Relaxed structures: Im-3m Na(111) on P63/mmc Ti3Al(0001)

1 cell of Na(111) on 1 of Ti3Al(0001), with [1-10] along [11-20]; the film is strained by −3.0% and −3.0% in the plane and +2.2% along its normal. The learned potential PET-MAD placed the film on the substrate, for up to three pairs of terminations. DFT then relaxed up to 6 Å on each side of the interface, with the rest of the substrate held and the rest of the film rigid, and the same atoms of each slab alone.

The interface (Al5Na10Ti15), relaxed in r2SCAN+rVV10:
30
Lattice="5.7405 0 0 -2.8702 4.9714 0 0 0 35.84" pbc="T T F"
Al -0.004 3.312 6.973
Ti 1.517 0.874 7.08
Ti 4.214 0.877 7.073
Ti 2.867 3.208 7.077
Ti 0.002 1.684 9.302
Ti -1.413 4.133 9.304
Ti 1.416 4.131 9.301
Al 2.871 1.658 9.358
Ti 1.465 0.846 11.643
Ti 4.276 0.846 11.643
Al 0 3.314 11.643
Ti 2.87 3.28 11.643
Al 2.871 1.658 13.93
Ti 0.019 1.691 13.994
Ti -1.399 4.141 13.993
Ti 1.412 4.128 13.962
Ti 4.284 0.873 16.145
Ti 2.893 3.278 16.143
Ti 1.516 0.877 16.261
Al 0.016 3.328 16.287
Na 1.446 4.181 18.823
Na -1.382 2.547 19.007
Na 1.506 0.906 19.894
Na 1.647 4.358 21.992
Na -1.21 2.705 22.747
Na 1.666 1.051 24.1
Na 1.665 4.366 25.383
Na -1.208 2.707 26.667
Na 1.665 1.054 27.658
Na 1.674 4.364 28.967

The strained slab of Im-3m Na(111) alone (Na10), relaxed in r2SCAN+rVV10:
10
Lattice="5.7405 0 0 -2.8702 4.9714 0 0 0 24" pbc="T T F"
Na 1.62 4.368 6.556
Na -1.249 2.717 7.934
Na 1.626 1.052 8.867
Na 1.627 4.37 10.189
Na -1.23 2.718 11.508
Na 1.648 1.058 12.577
Na 1.647 4.372 13.86
Na -1.226 2.714 15.144
Na 1.648 1.061 16.135
Na 1.656 4.37 17.444
